Relaxed point defects in Si3N4 (P63/m)

Each is one defect in a periodic cell, named by the atoms that it adds and removes. Nearby atoms may have rearranged, and its site needn't be the most stable one. Unless it was free, the lattice is the bulk crystal's, which may come from another functional.

Si in place of one N atom (N47Si37, charge -1), loosely relaxed in r2SCAN:
84
Lattice="3.8028 -6.5866 5.8114 -7.6056 0 5.8114 -3.8028 -6.5866 -5.8114" pbc="T T T"
N -2.781 -8.715 -2.184
N -6.161 -6.384 -2.194
N -2.437 -4.615 -2.108
N -1.246 -10.804 -0.805
N -8.749 -6.881 -0.803
Si -3.582 -9.262 -0.74
N -5.163 -8.549 -0.737
N -1.403 -6.773 -0.716
Si -6.214 -5.439 -0.73
Si -1.587 -5.049 -0.692
N -4.82 -4.403 -0.71
N -1.346 -1.949 -0.728
Si -0.454 -10.341 0.729
N -7.557 -8.818 0.722
N -2.801 -8.741 0.731
N -0.04 -8.684 0.748
Si -5.991 -8.112 0.724
Si -8.905 -7.732 0.725
Si -1.424 -7.678 0.742
N -6.162 -6.387 0.725
Si -4.004 -3.915 0.731
N -3.778 -2.199 0.706
Si -2.192 -1.493 0.718
N -2.415 -4.609 0.76
Si -2.472 -11.994 2.193
N -3.868 -10.986 2.16
Si -3.594 -9.279 2.189
N -5.17 -8.557 2.184
N -1.425 -6.767 2.202
Si -6.224 -5.448 2.183
Si 1.39 -5.418 2.179
Si -1.577 -5.046 2.2
N -7.591 -4.392 2.212
N -4.821 -4.421 2.174
N 0.014 -4.37 2.192
Si -7.392 -2.683 2.183
Si 0.248 -2.647 2.168
N -1.345 -1.957 2.157
N -1.243 -10.788 2.266
N -8.746 -6.865 2.25
Si -9.175 -5.142 2.259
N -6.266 -11.281 3.563
Si -7.824 -10.519 3.642
Si -0.225 -10.485 3.637
N 0.007 -8.768 3.643
N -2.813 -8.731 3.645
Si -5.997 -8.119 3.643
Si 1.598 -8.102 3.637
Si -1.388 -7.746 3.633
N -6.158 -6.39 3.648
N 1.41 -6.374 3.629
N -2.436 -4.642 3.636
Si -4.006 -3.938 3.619
N -6.564 -2.17 3.625
N -3.749 -2.248 3.562
Si -2.183 -1.522 3.615
Si -5.115 -1.208 3.594
N -7.561 -8.825 3.689
Si -8.923 -7.776 3.667
Si -5.372 -11.749 5.006
N -3.792 -10.985 5.05
Si -3.599 -9.276 5.091
N -5.184 -8.576 5.109
N -1.404 -6.806 5.082
Si -6.217 -5.428 5.086
Si 1.321 -5.406 5.068
Si -1.622 -5.09 5.081
N -7.595 -4.379 5.102
N -4.825 -4.402 5.072
N -0.061 -4.384 5.085
Si -7.361 -2.658 5.089
Si -6.859 -12.106 6.543
N -2.778 -8.777 6.538
Si -6.026 -8.1 6.546
Si -1.368 -7.765 6.521
N -6.179 -6.37 6.542
N 1.38 -6.351 6.533
N -2.471 -4.679 6.511
Si -4.017 -3.92 6.531
N -6.517 -2.188 6.532
Si -1.631 -5.112 7.949
N -5.179 -8.561 7.991
N -1.379 -6.828 7.965
N -4.827 -4.397 7.981

Si in place of one N atom (N47Si37, charge +1), loosely relaxed in r2SCAN:
84
Lattice="3.8028 -6.5866 5.8114 -7.6056 0 5.8114 -3.8028 -6.5866 -5.8114" pbc="T T T"
N -2.802 -8.788 -2.156
N -6.231 -6.405 -2.175
N -2.391 -4.512 -2.233
Si -1.466 -7.708 -2.114
N -1.012 -11.273 -0.769
N -1.65 -6.659 -0.768
N -4.794 -4.421 -0.765
N -1.379 -1.944 -0.766
Si -3.679 -9.29 -0.733
N -5.246 -8.59 -0.742
N -8.953 -6.836 -0.74
Si -6.189 -5.457 -0.736
Si -1.615 -4.947 -0.749
Si 0.001 -8.783 0.208
Si -0.192 -10.89 0.701
N -3.007 -8.695 0.732
Si -6.022 -8.112 0.737
Si -8.979 -7.747 0.739
Si -1.729 -7.561 0.702
N -6.156 -6.391 0.728
N -2.414 -4.523 0.724
Si -4.023 -3.899 0.702
N -3.802 -2.196 0.662
Si -2.216 -1.536 0.702
N -7.605 -8.783 0.8
Si -2.475 -12.068 2.179
Si -5.411 -11.675 2.173
N -1.009 -11.157 2.178
N -3.827 -10.999 2.173
Si -3.653 -9.292 2.198
N -5.251 -8.592 2.23
N -8.949 -6.839 2.232
N -1.551 -6.72 2.179
Si -6.196 -5.437 2.172
Si 1.388 -5.365 2.198
Si -9.14 -5.105 2.2
Si -1.606 -4.995 2.18
N -7.574 -4.404 2.174
N -4.804 -4.419 2.164
N -0.004 -4.36 2.174
Si -7.325 -2.698 2.179
Si 0.202 -2.65 2.173
N -1.376 -1.954 2.164
N 0 -8.783 3.442
Si -0.213 -10.506 3.57
N -2.712 -8.846 3.577
Si 1.601 -8.107 3.569
Si -1.386 -7.735 3.571
N 1.303 -6.402 3.576
N -2.428 -4.572 3.638
Si -4.009 -3.891 3.614
N -6.548 -2.196 3.638
N -3.802 -2.196 3.569
Si -2.231 -1.528 3.613
Si -5.167 -1.169 3.614
N -6.199 -11.206 3.656
Si -7.802 -10.59 3.697
Si -5.942 -8.051 3.695
N -6.207 -6.354 3.654
N -7.605 -8.782 4.076
N -4.943 -8.417 5.042
N -1.431 -6.811 5.048
Si -5.326 -11.715 5.079
N -3.765 -10.997 5.085
Si -3.475 -9.301 5.061
Si 1.29 -5.514 5.061
Si -6.204 -5.343 5.078
Si -1.629 -5.084 5.077
N -7.607 -4.351 5.085
N -0.033 -4.415 5.085
N -4.814 -4.336 5.07
Si -7.39 -2.634 5.076
N -6.176 -11.43 6.544
N -2.71 -8.82 6.534
Si -5.683 -7.897 6.512
Si -1.364 -7.74 6.514
N 1.324 -6.417 6.534
N -6.024 -6.223 6.542
N -2.455 -4.647 6.541
Si -4.013 -3.903 6.549
N -6.598 -2.138 6.541
N -5.044 -8.472 7.989
N -1.423 -6.803 7.976
N -4.812 -4.331 8.042

Si in place of one N atom (N47Si37, charge +3), loosely relaxed in r2SCAN:
84
Lattice="3.8028 -6.5866 5.8114 -7.6056 0 5.8114 -3.8028 -6.5866 -5.8114" pbc="T T T"
N -2.806 -8.79 -2.173
N -6.207 -6.397 -2.177
N -2.414 -4.548 -2.214
Si -1.483 -7.715 -2.132
N -1.576 -6.696 -0.758
N -4.843 -4.385 -0.754
N -1.034 -11.197 -0.745
Si -3.616 -9.279 -0.72
N -5.19 -8.571 -0.719
N -8.957 -6.86 -0.733
Si -6.194 -5.465 -0.734
Si -1.624 -4.977 -0.735
N -1.435 -1.989 -0.738
Si -0.157 -10.867 0.697
N -2.786 -8.756 0.733
Si -6.019 -8.108 0.721
Si -8.985 -7.763 0.745
Si -1.511 -7.578 0.713
N -6.162 -6.388 0.73
N -2.442 -4.544 0.728
Si -4.041 -3.905 0.708
N -3.905 -2.188 0.689
Si -2.272 -1.547 0.727
N -7.598 -8.783 0.81
Si -2.455 -12.055 2.178
Si -5.4 -11.648 2.191
N -1.018 -11.08 2.16
N -3.81 -10.981 2.196
Si -3.607 -9.278 2.176
N -5.208 -8.576 2.197
N -8.934 -6.853 2.231
N -1.482 -6.738 2.191
Si -6.194 -5.437 2.165
Si 1.384 -5.381 2.221
Si -9.165 -5.142 2.215
Si -1.613 -5.008 2.181
N -7.591 -4.424 2.179
N -4.847 -4.37 2.168
N -0.003 -4.386 2.152
Si 0.185 -2.664 2.173
N -1.405 -1.988 2.168
Si -7.403 -2.748 2.293
N -0.063 -8.784 3.501
Si -0.226 -10.507 3.587
Si 1.524 -8.108 3.62
Si -6.001 -8.038 3.604
Si -1.427 -7.719 3.616
N 1.323 -6.399 3.606
N -2.438 -4.585 3.633
Si -4.009 -3.883 3.618
N -3.792 -2.191 3.604
Si -2.21 -1.528 3.629
Si -5.166 -1.18 3.629
N -6.202 -11.201 3.675
Si -7.814 -10.608 3.684
N -2.858 -8.736 3.655
N -6.165 -6.354 3.652
N -6.571 -2.196 3.665
N -7.619 -8.791 3.976
Si -3.634 -9.357 5.04
Si -5.361 -11.761 5.095
N -3.797 -11.02 5.118
N -1.452 -6.774 5.066
Si 1.293 -5.499 5.085
Si -6.189 -5.349 5.076
Si -1.621 -5.043 5.081
N -7.606 -4.382 5.11
N -4.803 -4.352 5.081
N -0.024 -4.397 5.097
Si -7.422 -2.645 5.114
N -5.323 -8.568 5.173
Si -7.253 -8.806 5.826
N -3.088 -8.497 6.534
Si -1.411 -7.664 6.529
N 1.322 -6.418 6.545
N -5.927 -6.308 6.547
N -6.188 -11.487 6.564
Si -4.887 -7.657 6.621
N -2.449 -4.637 6.554
Si -4.005 -3.896 6.555
N -6.609 -2.145 6.552
N -5.136 -8.527 8.041
N -1.455 -6.788 8.005
N -4.811 -4.367 8.031

Si in place of one N atom (N47Si37, atomic moments summing to 0.5 μB), loosely relaxed in r2SCAN:
84
Lattice="3.8028 -6.5866 5.8114 -7.6056 0 5.8114 -3.8028 -6.5866 -5.8114" pbc="T T T"
N -2.792 -8.784 -2.157
N -6.269 -6.42 -2.156
N -2.383 -4.51 -2.225
Si -1.405 -7.742 -2.127
N -1.008 -11.234 -0.763
N -1.618 -6.685 -0.764
Si -3.662 -9.281 -0.737
N -5.233 -8.583 -0.74
N -8.966 -6.831 -0.739
Si -6.206 -5.462 -0.725
Si -1.607 -4.972 -0.747
N -4.797 -4.445 -0.748
N -1.357 -1.936 -0.748
Si -0.206 -10.889 0.728
Si 0.002 -8.786 0.733
N -2.992 -8.701 0.724
Si -6.017 -8.121 0.74
Si -8.974 -7.742 0.741
Si -1.721 -7.55 0.728
N -6.168 -6.398 0.735
N -2.41 -4.519 0.722
Si -4.023 -3.903 0.708
N -3.802 -2.197 0.685
Si -2.214 -1.536 0.708
N -7.605 -8.785 0.751
Si -2.488 -12.086 2.194
Si -5.418 -11.667 2.183
N -1.001 -11.239 2.219
N -3.827 -11.001 2.177
Si -3.646 -9.288 2.193
N -5.226 -8.581 2.222
N -8.973 -6.826 2.222
N -1.625 -6.689 2.22
Si -6.2 -5.449 2.181
Si 1.389 -5.375 2.193
Si -9.147 -5.104 2.194
Si -1.614 -4.978 2.194
N -7.574 -4.404 2.177
N -4.803 -4.429 2.17
N -0.004 -4.362 2.178
Si -7.303 -2.702 2.194
Si 0.214 -2.65 2.182
N -1.369 -1.949 2.17
Si -0.215 -10.52 3.59
N -2.712 -8.856 3.586
N 0.001 -8.784 3.563
Si 1.613 -8.105 3.589
Si -1.395 -7.729 3.591
N 1.297 -6.401 3.585
Si -4.014 -3.89 3.621
N -3.802 -2.198 3.568
Si -2.23 -1.537 3.621
Si -5.16 -1.168 3.622
N -6.208 -11.203 3.656
Si -7.805 -10.523 3.684
Si -6 -8.088 3.683
N -6.207 -6.365 3.653
N -2.421 -4.535 3.656
N -6.516 -2.224 3.655
N -7.605 -8.785 3.762
N -4.979 -8.434 5.045
Si -5.342 -11.707 5.075
N -3.774 -10.996 5.089
Si -3.499 -9.297 5.064
N -1.448 -6.799 5.065
Si 1.307 -5.498 5.063
Si -6.203 -5.364 5.074
Si -1.623 -5.07 5.087
N -7.603 -4.362 5.089
N -4.812 -4.353 5.071
N -0.026 -4.409 5.089
Si -7.377 -2.648 5.086
N -6.179 -11.417 6.537
N -2.706 -8.828 6.533
Si -5.676 -7.911 6.538
Si -1.366 -7.739 6.521
N 1.319 -6.417 6.533
N -6.034 -6.234 6.535
N -2.451 -4.634 6.548
N -6.587 -2.148 6.547
Si -4.02 -3.905 6.552
N -4.978 -8.426 8.029
N -1.431 -6.801 7.983
N -4.814 -4.36 8.033

Si in place of one N atom (N47Si37, charge +2, atomic moments summing to 0.6 μB), loosely relaxed in r2SCAN:
84
Lattice="3.8028 -6.5866 5.8114 -7.6056 0 5.8114 -3.8028 -6.5866 -5.8114" pbc="T T T"
N -2.799 -8.785 -2.164
N -6.223 -6.406 -2.176
N -2.394 -4.518 -2.233
Si -1.475 -7.703 -2.132
N -1.015 -11.259 -0.767
N -1.627 -6.659 -0.773
Si -1.614 -4.935 -0.75
N -4.801 -4.414 -0.764
N -1.39 -1.952 -0.761
Si -3.663 -9.291 -0.74
N -5.224 -8.582 -0.734
N -8.951 -6.839 -0.742
Si -6.186 -5.461 -0.738
Si -0.009 -8.813 0.145
Si -0.179 -10.931 0.703
N -2.932 -8.714 0.728
Si -6.021 -8.112 0.731
Si -8.976 -7.748 0.733
Si -1.724 -7.505 0.71
N -6.156 -6.393 0.726
N -2.42 -4.534 0.724
Si -4.027 -3.899 0.703
N -3.812 -2.196 0.668
Si -2.224 -1.539 0.708
N -7.602 -8.786 0.807
Si -2.473 -12.07 2.18
Si -5.405 -11.674 2.172
N -1.011 -11.144 2.174
N -3.82 -10.995 2.174
Si -3.638 -9.294 2.201
N -5.232 -8.585 2.217
N -8.945 -6.838 2.224
N -1.531 -6.711 2.19
Si -6.193 -5.438 2.164
Si 1.371 -5.361 2.21
Si -9.137 -5.108 2.201
Si -1.607 -4.98 2.186
N -7.574 -4.407 2.175
N -4.808 -4.413 2.166
N -0.005 -4.352 2.173
Si -7.322 -2.709 2.187
Si 0.2 -2.642 2.167
N -1.381 -1.96 2.165
N -0.013 -8.783 3.446
Si -0.215 -10.508 3.574
N -2.743 -8.815 3.598
Si 1.582 -8.108 3.589
Si -1.391 -7.729 3.588
N -6.205 -6.357 3.649
N 1.306 -6.402 3.583
N -2.429 -4.572 3.642
Si -4.01 -3.893 3.616
N -6.556 -2.185 3.635
N -3.8 -2.199 3.586
Si -2.226 -1.53 3.617
Si -5.163 -1.168 3.613
N -6.195 -11.204 3.654
Si -7.802 -10.611 3.681
Si -5.951 -8.048 3.669
N -7.613 -8.788 4.055
Si -5.323 -11.724 5.074
N -3.765 -11.003 5.085
Si -3.486 -9.318 5.071
N -5.012 -8.463 5.061
N -1.426 -6.803 5.054
Si 1.287 -5.514 5.068
Si -6.214 -5.337 5.062
Si -1.625 -5.078 5.08
N -4.814 -4.352 5.075
N -0.028 -4.41 5.087
N -7.608 -4.345 5.083
Si -7.393 -2.625 5.077
N -6.166 -11.432 6.542
N -2.74 -8.794 6.535
Si -5.606 -7.852 6.539
Si -1.368 -7.734 6.518
N 1.333 -6.418 6.536
N -6.07 -6.236 6.538
N -2.45 -4.641 6.543
Si -4.008 -3.905 6.546
N -6.598 -2.134 6.538
N -5.068 -8.493 7.998
N -1.417 -6.801 7.978
N -4.815 -4.354 8.03
